Relaxed structures from a DFT study of these cases:
- MoCl5 adsorbed on a full inhibitor layer of butanethiol (bound by BuSH + OH* → C4H9S* + H2O; 5.7 per nm²) on wurtzite CoO(0001) with 5.7 bridging OH per nm² (a model of cobalt's native oxide)
- the reaction [C4H9S]* + MoCl5 → Cl* + [C4H9S]MoCl4 at a full inhibitor layer of butanethiol (bound by BuSH + OH* → C4H9S* + H2O; 5.7 per nm²) on wurtzite CoO(0001) with 5.7 bridging OH per nm² (a model of cobalt's native oxide)
- the reaction MoCl5 → MoCl4* + Cl* at a full inhibitor layer of butanethiol (bound by BuSH + OH* → C4H9S* + H2O; 5.7 per nm²) on wurtzite CoO(0001) with 5.7 bridging OH per nm² (a model of cobalt's native oxide)
- MoCl5 adsorbed on a full inhibitor layer of butanethiol (bound by BuSH + OH* → C4H9S* + H2O; 5.7 per nm²), less one molecule per cell, on wurtzite CoO(0001) with 5.7 bridging OH per nm² (a model of cobalt's native oxide)
- the reaction [C4H9S]* + MoCl5 → Cl* + [C4H9S]MoCl4 at a full inhibitor layer of butanethiol (bound by BuSH + OH* → C4H9S* + H2O; 5.7 per nm²), less one molecule per cell, on wurtzite CoO(0001) with 5.7 bridging OH per nm² (a model of cobalt's native oxide)

They can include metastable forms and reference structures, such as a clean host or a free molecule. Learned potentials proposed many of the starting structures, and made any amorphous part.

A slab (C28Co48H72O49S7), relaxed in r2SCAN+rVV10 with the first 40 atoms held:
204
Lattice="12.7368 0 0 -6.3684 11.0304 0 0 0 27.5" pbc="T T F"
H 1.754 0.906 6
H 8.122 0.905 6.001
H 0.161 3.662 6
H 6.529 3.664 6.001
H -1.429 6.42 6.001
H 4.937 6.42 6
H -3.023 9.176 6.001
H 3.343 9.177 6.001
O 1.616 0.841 6.953
O 7.983 0.842 6.953
O 4.662 0.851 7.036
O 11.029 0.853 7.035
O 0.023 3.599 6.952
O 3.07 3.609 7.035
O 6.391 3.6 6.953
O 9.437 3.61 7.036
O -1.568 6.356 6.953
O 1.477 6.366 7.035
O 4.799 6.357 6.953
O 7.845 6.368 7.035
O -3.161 9.113 6.953
O -0.115 9.124 7.035
O 3.206 9.114 6.953
O 6.253 9.125 7.036
Co -0.131 1.685 7.573
Co 6.237 1.686 7.574
Co -1.722 4.443 7.574
Co 4.645 4.444 7.574
Co -3.314 7.199 7.574
Co 3.053 7.201 7.574
Co -4.906 9.958 7.574
Co 1.461 9.959 7.574
Co 3.227 1.888 7.74
Co 9.595 1.89 7.74
Co 1.635 4.645 7.739
Co 8.002 4.647 7.74
Co 0.044 7.403 7.741
Co 6.411 7.405 7.739
Co -1.549 10.16 7.74
Co 4.818 10.162 7.739
O -0.1 1.839 9.53
O 6.285 1.859 9.53
O -1.638 4.555 9.541
O 4.746 4.586 9.547
O -3.231 7.337 9.533
O 3.156 7.342 9.541
O -4.764 10.148 9.509
O 1.607 10.121 9.532
O 3.161 1.805 9.69
O 9.514 1.799 9.692
O 1.63 4.572 9.668
O 8.011 4.603 9.677
O -0.134 7.339 9.662
O 6.279 7.33 9.669
O -1.632 10.097 9.684
O 4.711 10.09 9.685
Co 1.491 0.94 10.197
Co 7.855 0.926 10.211
Co -0.031 3.678 10.182
Co 6.36 3.7 10.186
Co 1.526 6.455 10.178
Co -3.247 9.151 10.246
Co 0.013 9.208 10.234
Co 6.379 9.213 10.181
Co 3.205 3.645 10.348
Co -1.712 6.364 10.287
Co 4.693 6.393 10.3
Co 7.917 6.464 10.291
Co 3.125 9.144 10.306
Co 4.763 0.907 10.35
Co 11.112 0.898 10.361
Co 9.558 3.636 10.375
O 1.385 1.013 12.134
O 0.195 3.742 12.096
O 6.59 3.789 12.102
O 1.369 6.539 12.102
O 6.478 9.307 12.095
O 7.718 0.974 12.151
O -1.707 6.205 12.228
O 7.802 6.582 12.22
O -3.247 9.089 12.185
O 0.083 9.273 12.173
O 4.729 0.846 12.324
O 11.069 0.829 12.335
O 9.572 3.538 12.34
O 3.24 3.586 12.314
O 4.732 6.335 12.269
O 3.173 9.041 12.279
Co -0.238 7.411 12.707
Co 1.713 4.732 12.801
Co -4.706 10.217 12.804
Co 1.651 10.176 12.825
Co 3.045 1.717 12.921
Co 9.384 1.672 12.946
Co -0.137 1.949 12.881
Co 6.223 2.004 12.87
Co -1.481 4.389 12.925
Co 4.91 4.483 12.889
Co 8.114 4.766 12.877
Co 3.051 7.177 12.895
Co 6.217 7.502 12.86
Co -1.627 9.984 12.863
Co 4.802 9.975 12.915
Co -3.243 7.278 13.07
O -1.505 8.297 14.031
S 2.777 0.116 14.672
S 8.983 0.087 14.729
S -0.603 3.233 14.733
S 5.712 3.356 14.713
S 2.548 5.759 14.73
S 5.666 8.816 14.702
S 9.138 5.641 14.809
H 0.176 6.236 14.923
H -1.563 8.212 14.987
H 6.653 0.527 15.278
H 1.163 7.649 15.348
H 3.469 2.964 15.481
C 1.065 6.565 15.471
H 9.941 2.806 15.611
H 6.877 6.08 15.572
H 0.576 0.342 15.651
H 3.509 8.384 15.673
C 7.599 0.622 15.82
C 4.454 2.867 15.945
C 1.581 0.602 15.989
H 11.061 1.487 15.966
H 7.737 1.684 16.04
C 10.95 2.573 15.959
C 7.87 6.284 15.981
H 7.992 7.367 16.046
C 4.535 8.265 16.028
H 1.636 1.687 16.097
H 4.61 1.812 16.182
H 4.713 7.199 16.188
H 1.173 9.766 16.846
H 4.405 4.782 16.895
C 0.899 6.208 16.935
H 0.835 5.119 17.031
H -1.23 6.489 16.961
H 4.533 10.116 17.1
C 1.206 10.834 17.096
C 4.528 3.733 17.188
H 7.85 4.555 17.246
H -4.58 9.851 17.168
C -1.567 3.147 17.346
H -1.741 4.228 17.323
C 8.031 5.632 17.343
C 4.751 9.06 17.301
C -4.458 10.934 17.296
H -0.316 7.936 17.364
H 2.967 0.069 17.541
H 1.785 6.528 17.496
C -0.356 6.849 17.52
H -0.91 10.923 17.464
H -0.524 2.996 17.649
H 5.52 3.642 17.649
H 5.806 9.004 17.593
H 2.142 10.993 17.644
H 2.471 3.41 17.691
H 9.067 5.745 17.684
C 6.386 0.16 17.985
H 9.2 2.634 18.042
H 6.053 6.127 18.029
H 6.354 1.248 18.127
H 2.824 8.61 18.143
H -0.015 0.244 18.201
C 3.445 3.357 18.192
H 10.413 1.403 18.338
C 1.041 0.395 18.449
C 10.24 2.486 18.358
C 7.085 6.229 18.38
C 3.876 8.557 18.444
H 3.578 2.312 18.497
H 7.276 7.306 18.461
H 1.178 1.475 18.567
H 4.092 7.496 18.62
C -0.521 6.549 19.003
H 3.261 5.299 19.131
H -0.567 5.471 19.177
H 0.12 9.411 19.221
C 0.078 10.496 19.338
C 3.438 4.259 19.418
H -1.433 6.994 19.408
H 0.325 6.938 19.577
H 3.867 10.404 19.582
H 7.052 4.5 19.689
C 7.234 5.577 19.747
C 4.084 9.342 19.731
H -5.127 9.64 19.666
C 10.429 3.01 19.774
H 10.223 4.082 19.823
C -4.993 10.722 19.757
H 4.396 4.22 19.942
H 0.97 10.801 19.892
H -0.794 10.731 19.951
H -3.952 10.9 20.039
H -1.28 2.854 20.113
H 2.657 3.973 20.125
H 8.245 5.716 20.139
H 5.119 9.265 20.073
H 9.764 2.511 20.481
H 6.533 5.996 20.472
H 3.438 8.98 20.533
H 0.742 0.038 20.576

A slab (C28Cl5Co48H72MoO49S7, net moment 1 μB), relaxed in r2SCAN+rVV10 with the first 40 atoms held:
210
Lattice="12.7368 0 0 -6.3684 11.0304 0 0 0 30" pbc="T T F"
H 1.754 0.906 6
H 8.122 0.905 6.001
H 0.161 3.662 6
H 6.529 3.664 6.001
H -1.429 6.42 6.001
H 4.937 6.42 6
H -3.023 9.176 6.001
H 3.343 9.177 6.001
O 1.616 0.841 6.953
O 7.983 0.842 6.953
O 4.662 0.851 7.036
O 11.029 0.853 7.035
O 0.023 3.599 6.952
O 3.07 3.609 7.035
O 6.391 3.6 6.953
O 9.437 3.61 7.036
O -1.568 6.356 6.953
O 1.477 6.366 7.035
O 4.799 6.357 6.953
O 7.845 6.368 7.035
O -3.161 9.113 6.953
O -0.115 9.124 7.035
O 3.206 9.114 6.953
O 6.253 9.125 7.036
Co -0.131 1.685 7.573
Co 6.237 1.686 7.574
Co -1.722 4.443 7.574
Co 4.645 4.444 7.575
Co -3.314 7.199 7.574
Co 3.053 7.201 7.575
Co -4.906 9.958 7.574
Co 1.461 9.959 7.574
Co 3.227 1.888 7.74
Co 9.595 1.89 7.74
Co 1.635 4.645 7.739
Co 8.002 4.647 7.74
Co 0.044 7.403 7.741
Co 6.411 7.405 7.74
Co -1.549 10.16 7.74
Co 4.818 10.162 7.739
O 6.286 1.819 9.536
O -0.11 1.877 9.506
O 4.735 4.602 9.536
O -3.2 7.327 9.545
O 3.17 7.37 9.547
O -4.788 10.128 9.504
O 1.585 10.088 9.55
O -1.648 4.608 9.551
O 3.177 1.807 9.679
O 9.494 1.813 9.682
O 1.636 4.573 9.656
O 7.96 4.581 9.666
O -0.101 7.331 9.678
O 6.262 7.353 9.652
O -1.675 10.084 9.679
O 4.661 10.091 9.673
Co 1.487 0.95 10.126
Co 7.859 0.889 10.235
Co -0.037 3.708 10.183
Co 6.301 3.663 10.174
Co 1.566 6.453 10.188
Co 7.904 6.471 10.2
Co 6.324 9.236 10.171
Co 11.113 0.902 10.324
Co 3.208 3.647 10.347
Co 9.547 3.653 10.32
Co 4.691 6.397 10.325
Co -3.274 9.144 10.276
Co -0.028 9.212 10.259
Co 4.752 0.882 10.373
Co -1.679 6.398 10.375
Co 3.105 9.152 10.398
O 1.388 1.049 12.036
O 6.501 3.723 12.062
O 0.163 3.804 12.079
O 1.517 6.49 12.105
O 7.741 6.544 12.119
O 6.398 9.311 12.06
O 7.751 0.953 12.178
O -3.349 9.059 12.217
O -0.035 9.296 12.191
O 4.698 0.809 12.342
O 11.104 0.852 12.256
O 3.276 3.578 12.293
O 9.568 3.622 12.269
O 4.748 6.32 12.269
O -1.617 6.373 12.359
O 3.15 9.114 12.363
Co 7.999 4.736 12.718
Co 9.419 1.76 12.848
Co -0.139 1.962 12.833
Co 1.737 4.681 12.839
Co -0.03 7.424 12.771
Co 6.209 7.487 12.827
Co -4.813 10.263 12.752
Co 3.03 1.73 12.898
Co 6.22 1.919 12.896
Co -1.722 9.947 12.91
Co -1.495 4.47 12.989
Co -3.319 7.239 13.032
Co 3.119 7.229 13.001
Co 4.897 4.46 13.08
Co 4.793 10.018 13.053
Co 1.554 10.205 13.054
O -2.079 8.71 14.532
S 2.504 0.235 14.64
S 9.441 0.338 14.615
S 3.035 5.495 14.648
S 8.977 5.451 14.603
S 5.888 3.207 14.729
S -0.466 3.267 14.662
Cl 1.1 8.389 14.717
S 5.849 8.767 14.688
H -2.871 9.183 14.863
H 6.871 5.797 15.718
H 0.397 0.657 15.752
H 4.369 1.758 15.881
Cl -1.063 6.187 15.883
C 1.442 0.813 16.03
H 7.555 0.856 15.983
H 10.331 3.314 16.006
H 3.957 3.461 16.042
C 7.907 6.004 15.996
H 4.842 7.063 16.022
H 3.851 8.529 15.962
H 11.148 1.742 16.114
H 1.624 1.886 16.117
C 4.773 2.745 16.092
C -1.439 2.822 16.141
H 1.213 5.86 16.134
H 8.049 7.079 16.108
C 4.869 8.152 16.097
Cl -0.805 10.766 16.136
C 8.624 0.895 16.159
H 8.907 1.938 16.299
C 2.286 5.878 16.297
Mo -0.911 8.439 16.268
H 2.574 6.902 16.527
H 8.123 4.192 17.124
H -4.799 10.032 17.144
H 2.331 3.934 17.223
H 2.405 10.035 17.164
C 1.83 0.053 17.28
C 8.314 5.264 17.258
H 2.916 0.071 17.385
C 9.015 0.054 17.355
H 6.449 2.279 17.359
C 5.486 2.79 17.435
C 2.656 4.958 17.442
H 9.391 5.389 17.408
C 5.439 8.593 17.432
H 10.1 0.11 17.507
C -0.808 3.258 17.451
H -0.67 4.34 17.452
H 6.477 8.255 17.521
H 5.464 9.687 17.479
H 0.184 2.815 17.56
H 3.742 4.928 17.582
H 5.713 3.833 17.686
Cl -2.789 8.346 17.657
Cl 0.477 8.385 18.119
H 4.589 1.079 18.362
H 6.5 5.682 18.357
H 7.22 0.294 18.498
H 0.106 0.529 18.499
H 3.649 2.548 18.53
H 10.045 3.276 18.477
C 7.584 5.774 18.496
H 4.55 6.95 18.489
H 3.581 8.408 18.492
C 8.284 0.523 18.611
C 1.201 0.575 18.564
C 4.668 2.153 18.554
C 11.049 2.868 18.634
H 0.906 5.427 18.605
H 7.795 6.841 18.61
C 4.609 8.04 18.585
H 1.455 1.633 18.692
H 8.365 1.614 18.686
H 10.934 1.779 18.662
C 1.992 5.434 18.735
H 2.259 6.478 18.908
H 7.849 3.96 19.66
H -4.901 9.759 19.669
H 2.122 3.555 19.829
C 8.019 5.036 19.754
C -4.679 10.822 19.775
C 5.276 2.384 19.931
H 9.085 5.192 19.937
H 2.349 9.834 19.858
H -3.595 10.914 19.88
C 2.448 10.92 19.888
H 9.873 0.128 20.034
H 6.263 1.923 20.005
C -1.142 3.359 19.966
H -1.028 4.446 19.965
C 2.382 4.609 19.951
C 5.171 8.399 19.952
H 5.395 3.45 20.137
H 3.458 4.662 20.132
H 6.162 7.96 20.095
H 5.27 9.481 20.065
H -0.162 2.924 20.174
H 7.473 5.384 20.633
H 1.224 0.146 20.697
H 4.649 1.959 20.718
H 8.271 0.247 20.764
H 10.929 3.093 20.789
H 1.874 4.971 20.846
H 4.524 8.038 20.754

A slab (C28Cl5Co48H72MoO49S7, net moment 1 μB), relaxed in r2SCAN+rVV10 with the first 40 atoms held:
210
Lattice="12.7368 0 0 -6.3684 11.0304 0 0 0 30" pbc="T T F"
H 1.754 0.906 6
H 8.122 0.905 6.001
H 0.161 3.662 6
H 6.529 3.664 6.001
H -1.429 6.42 6.001
H 4.937 6.42 6
H -3.023 9.176 6.001
H 3.343 9.177 6.001
O 1.616 0.841 6.953
O 7.983 0.842 6.953
O 4.662 0.851 7.036
O 11.029 0.853 7.035
O 0.023 3.599 6.952
O 3.07 3.609 7.035
O 6.391 3.6 6.953
O 9.437 3.61 7.036
O -1.568 6.356 6.953
O 1.477 6.366 7.035
O 4.799 6.357 6.953
O 7.845 6.368 7.035
O -3.161 9.113 6.953
O -0.115 9.124 7.035
O 3.206 9.114 6.953
O 6.253 9.125 7.036
Co -0.131 1.685 7.573
Co 6.237 1.686 7.574
Co -1.722 4.443 7.574
Co 4.645 4.444 7.575
Co -3.314 7.199 7.574
Co 3.053 7.201 7.575
Co -4.906 9.958 7.574
Co 1.461 9.959 7.574
Co 3.227 1.888 7.74
Co 9.595 1.89 7.74
Co 1.635 4.645 7.739
Co 8.002 4.647 7.74
Co 0.044 7.403 7.741
Co 6.411 7.405 7.74
Co -1.549 10.16 7.74
Co 4.818 10.162 7.739
O -0.134 1.853 9.512
O 6.322 1.862 9.528
O -1.669 4.583 9.547
O 4.741 4.597 9.539
O 3.197 7.379 9.544
O -4.784 10.124 9.511
O 1.603 10.097 9.546
O 1.619 4.54 9.65
O -3.226 7.352 9.551
O 3.129 1.812 9.663
O 9.494 1.798 9.688
O 7.978 4.606 9.679
O -0.12 7.316 9.668
O 6.293 7.326 9.669
O -1.665 10.112 9.674
O 4.667 10.077 9.684
Co 1.462 0.939 10.146
Co 1.58 6.44 10.103
Co -0.058 3.685 10.176
Co 6.32 3.697 10.196
Co -0.015 9.214 10.205
Co 6.333 9.216 10.18
Co 4.751 0.941 10.29
Co 7.859 0.888 10.26
Co 3.205 3.642 10.339
Co 9.537 3.628 10.344
Co -1.714 6.383 10.327
Co 4.704 6.392 10.33
Co 7.922 6.473 10.293
Co -3.259 9.166 10.291
Co 11.099 0.883 10.355
Co 3.104 9.151 10.42
O 1.539 6.439 12.014
O 1.36 1.045 12.061
O 0.133 3.783 12.074
O 6.546 3.771 12.08
O -0.048 9.232 12.132
O 6.411 9.285 12.08
O 7.729 0.897 12.201
O 4.698 0.963 12.234
O 7.802 6.566 12.238
O -3.247 9.136 12.243
O 11.086 0.82 12.299
O 9.546 3.54 12.295
O 3.296 3.565 12.279
O -1.684 6.3 12.3
O 4.762 6.307 12.279
O 3.097 9.085 12.399
Co -0.076 7.334 12.567
Co 1.733 4.648 12.778
Co 8.064 4.741 12.757
Co -1.646 10.121 12.788
Co -4.806 10.255 12.751
Co 3.017 1.728 12.899
Co 9.383 1.669 12.902
Co -0.165 1.963 12.859
Co 6.26 1.962 12.909
Co 6.213 7.468 12.861
Co -1.53 4.436 12.99
Co 3.096 7.179 12.976
Co 4.772 9.974 13.045
Co 4.908 4.44 13.107
Co -3.239 7.3 13.138
Co 1.476 10.116 13.139
S 9.093 5.298 14.636
S 3.019 5.406 14.601
Cl 0.845 7.877 14.606
S 2.472 0.195 14.661
S 9.353 0.23 14.695
S -0.481 3.313 14.682
O -2.439 8.318 14.729
S 5.792 8.743 14.714
S 5.923 3.204 14.776
H -3.028 9.095 14.866
Cl -0.641 10.618 14.913
H 7.026 6.049 15.62
H 0.3 0.616 15.668
H 4.574 1.531 15.823
H 3.756 8.494 15.944
C 1.331 0.776 15.99
H 3.906 3.149 16.023
C 8.059 6.021 15.977
H 4.745 7.025 16.007
H 1.51 1.848 16.079
H 11.099 1.773 16.084
C 4.82 2.559 16.081
H 10.361 3.382 16.1
H 1.145 5.547 16.063
H 8.407 7.042 16.148
C 4.772 8.115 16.092
H 7.545 0.54 16.239
H 8.639 1.926 16.226
C -1.429 2.838 16.166
C 2.206 5.719 16.229
Mo -1.035 8.386 16.187
C 8.592 0.836 16.257
H 2.347 6.778 16.438
Cl -1.277 6.183 16.604
H 7.848 4.161 17.026
H -4.909 9.986 17.082
C 1.681 0.013 17.25
C 8.196 5.179 17.232
H 2.459 3.842 17.266
H 2.761 0.065 17.386
H 6.478 2.254 17.42
H -0.347 4.214 17.396
C 2.704 4.901 17.4
C 5.328 8.541 17.44
H 2.899 10.215 17.435
C 9.271 0.275 17.49
H 10.32 0.582 17.526
H 0.204 2.576 17.539
C 5.451 2.627 17.464
C -0.692 3.185 17.451
H 3.795 4.969 17.476
H 9.255 5.114 17.493
H 6.367 8.209 17.526
H 5.341 9.633 17.504
Cl 0.688 8.945 17.636
H 5.517 3.669 17.796
Cl -2.567 8.798 17.883
H 4.727 0.743 18.198
H 6.37 5.808 18.188
H 3.601 2.07 18.414
C 7.441 5.762 18.419
H 4.425 6.875 18.442
H -0.073 0.433 18.453
C 1.019 0.469 18.544
C 4.662 1.801 18.478
H 10.184 3.436 18.501
H 3.474 8.339 18.504
H 0.985 5.236 18.647
H 7.774 6.794 18.577
C 4.499 7.959 18.578
H 7.489 0.45 18.657
H 1.276 1.514 18.746
C -1.56 3.016 18.695
C 2.063 5.406 18.693
C 8.543 0.724 18.753
H 8.577 1.817 18.823
H 2.186 6.489 18.76
H 11.022 1.954 18.894
H 7.382 3.908 19.545
H -5.097 9.593 19.551
C 7.67 4.952 19.687
C -4.891 10.651 19.723
H -0.91 4.76 19.809
C 5.147 1.985 19.909
C -0.969 3.676 19.933
H 2.545 3.655 19.888
C 2.647 4.743 19.93
H -3.813 10.749 19.87
C 9.108 0.1 20.02
H 6.19 1.68 20.015
H 3.714 4.968 20.024
H 8.726 4.971 19.97
C 5.065 8.253 19.958
H 2.635 10.044 19.994
H 10.171 0.33 20.14
H 0.04 3.307 20.136
H 6.054 7.805 20.078
H 5.168 9.327 20.123
H 5.076 3.029 20.218
H 7.092 5.344 20.527
H 4.556 1.389 20.606
H -5.392 10.949 20.647
H 4.419 7.855 20.743
H -1.58 3.474 20.815
H 2.152 5.089 20.839
H 8.589 0.464 20.908

A slab (C28Co48H72O49S7), relaxed in r2SCAN+rVV10 with the first 40 atoms held:
204
Lattice="12.7368 0 0 -6.3684 11.0304 0 0 0 27.5" pbc="T T F"
H 1.754 0.906 6
H 8.122 0.905 6.001
H 0.161 3.662 6
H 6.529 3.664 6.001
H -1.429 6.42 6.001
H 4.937 6.42 6
H -3.023 9.176 6.001
H 3.343 9.177 6.001
O 1.616 0.841 6.953
O 7.983 0.842 6.953
O 4.662 0.851 7.036
O 11.029 0.853 7.035
O 0.023 3.599 6.952
O 3.07 3.609 7.035
O 6.391 3.6 6.953
O 9.437 3.61 7.036
O -1.568 6.356 6.953
O 1.477 6.366 7.035
O 4.799 6.357 6.953
O 7.845 6.368 7.035
O -3.161 9.113 6.953
O -0.115 9.124 7.035
O 3.206 9.114 6.953
O 6.253 9.125 7.036
Co -0.131 1.685 7.573
Co 6.237 1.686 7.574
Co -1.722 4.443 7.574
Co 4.645 4.444 7.574
Co -3.314 7.199 7.574
Co 3.053 7.201 7.574
Co -4.906 9.958 7.574
Co 1.461 9.959 7.574
Co 3.227 1.888 7.74
Co 9.595 1.89 7.74
Co 1.635 4.645 7.739
Co 8.002 4.647 7.74
Co 0.044 7.403 7.741
Co 6.411 7.405 7.739
Co -1.549 10.16 7.74
Co 4.818 10.162 7.739
O -0.104 1.84 9.531
O 6.274 1.856 9.528
O -1.64 4.578 9.546
O 4.736 4.582 9.549
O -3.237 7.343 9.543
O 3.14 7.339 9.54
O -4.754 10.141 9.519
O 1.616 10.134 9.522
O 3.153 1.805 9.691
O 9.516 1.813 9.691
O 1.623 4.578 9.67
O 7.997 4.592 9.673
O -0.136 7.347 9.659
O 6.244 7.342 9.659
O -1.645 10.091 9.685
O 4.712 10.102 9.684
Co 1.486 0.939 10.203
Co 7.856 0.936 10.199
Co -0.037 3.681 10.181
Co 6.344 3.692 10.189
Co 1.512 6.459 10.198
Co 7.885 6.462 10.23
Co 0.014 9.218 10.219
Co 6.376 9.22 10.183
Co -1.706 6.383 10.302
Co 4.673 6.388 10.303
Co 3.127 9.146 10.288
Co -3.244 9.153 10.286
Co 4.754 0.901 10.353
Co 11.105 0.908 10.373
Co 3.193 3.644 10.356
Co 9.556 3.649 10.369
O 1.363 1.004 12.142
O 7.729 1.011 12.135
O 0.173 3.744 12.095
O 6.578 3.776 12.104
O 1.326 6.54 12.119
O 0.149 9.322 12.134
O 6.478 9.308 12.096
O 7.7 6.558 12.158
O -3.21 9.066 12.25
O 4.716 0.83 12.322
O 11.034 0.842 12.345
O 3.221 3.58 12.323
O 9.57 3.587 12.336
O -1.703 6.282 12.263
O 4.704 6.311 12.268
O 3.196 9.011 12.258
Co 1.689 4.737 12.807
Co -0.23 7.49 12.785
Co -4.707 10.209 12.814
Co 1.733 10.205 12.764
Co 3.035 1.706 12.92
Co -0.167 1.945 12.882
Co 6.211 1.982 12.865
Co -1.488 4.437 12.93
Co 4.897 4.459 12.897
Co 8.084 4.775 12.86
Co -3.35 7.224 12.9
Co 3.024 7.156 12.887
Co 6.155 7.509 12.853
Co -1.567 9.976 12.924
Co 4.792 9.987 12.922
Co 9.354 1.734 12.973
O -1.078 8.566 14.213
S 2.766 0.118 14.682
S 9.038 0.147 14.707
S -0.607 3.266 14.711
S 5.728 3.317 14.714
S 2.575 5.739 14.724
S 9.148 5.794 14.749
S 5.661 8.833 14.699
H -1.718 8.198 14.835
H 6.699 0.631 15.231
H 0.223 6.151 15.163
H 1.177 7.634 15.308
H 3.475 3.038 15.492
H 6.877 6.157 15.523
H 0.556 0.408 15.626
C 1.154 6.57 15.557
H 3.478 8.461 15.625
C 7.537 0.19 15.779
H 9.999 2.964 15.783
C 4.454 2.871 15.947
C 7.864 6.395 15.927
C 1.563 0.65 15.974
H 7.952 7.482 15.979
C 4.492 8.36 16.02
H 0.918 10.174 15.975
H 1.639 1.736 16.064
C 11.029 2.755 16.078
H 11.131 1.674 16.199
H 4.549 1.804 16.16
H 4.659 7.306 16.255
H 7.847 2.016 16.858
H 4.516 4.774 16.916
H 4.574 10.293 16.931
C 7.796 0.941 17.072
C 1.213 6.384 17.061
C 4.595 3.717 17.198
H -1.468 4.571 17.189
H 7.864 4.688 17.226
C 4.679 9.246 17.239
H -4.663 9.918 17.189
H 1.109 5.32 17.3
C 8.048 5.767 17.296
C -4.511 10.999 17.297
C -1.348 3.494 17.355
H 2.199 6.692 17.425
H -0.857 6.833 17.445
H 8.777 0.654 17.468
H 0.191 8.235 17.452
H 2.914 0.109 17.554
H -0.288 3.329 17.586
H 5.591 3.576 17.635
H 9.089 5.888 17.62
H 5.699 9.128 17.624
H 5.742 0.92 17.73
H 2.537 3.491 17.75
C 0.129 7.187 17.771
H 2.657 9.074 17.943
H 6.078 6.267 18.011
C 6.731 0.667 18.129
H -0.073 0.39 18.157
C 3.52 3.386 18.226
H 9.477 3.213 18.299
C 7.118 6.392 18.332
C 3.671 8.935 18.339
H 0.337 10.621 18.341
C 0.982 0.509 18.425
H 7.301 7.473 18.365
H 1.153 1.587 18.526
H 3.608 2.333 18.521
C 10.534 3.052 18.536
H 3.75 7.876 18.614
H 10.653 1.972 18.678
H 7.006 2.515 19.225
H 3.485 5.33 19.18
C 0.247 7.099 19.286
H 3.794 10.86 19.329
C 6.983 1.439 19.416
C 3.593 4.278 19.458
H 0.204 6.061 19.621
H 1.201 7.515 19.625
C 3.868 9.798 19.577
H 7.114 4.724 19.717
H -1.981 4.861 19.706
C 7.305 5.8 19.722
H -5.279 9.773 19.681
C -1.847 3.783 19.822
H -0.553 7.647 19.788
C -5.106 10.851 19.753
H 7.947 1.165 19.854
H 4.555 4.167 19.965
H 4.855 9.632 20.015
H -0.802 3.609 20.094
H 8.329 5.948 20.075
H -4.065 10.995 20.055
H 6.209 1.248 20.162
H 2.806 4.041 20.176
H 3.12 9.582 20.343
H 6.629 6.254 20.448
H 0.625 0.208 20.551
H 10.267 3.457 20.657
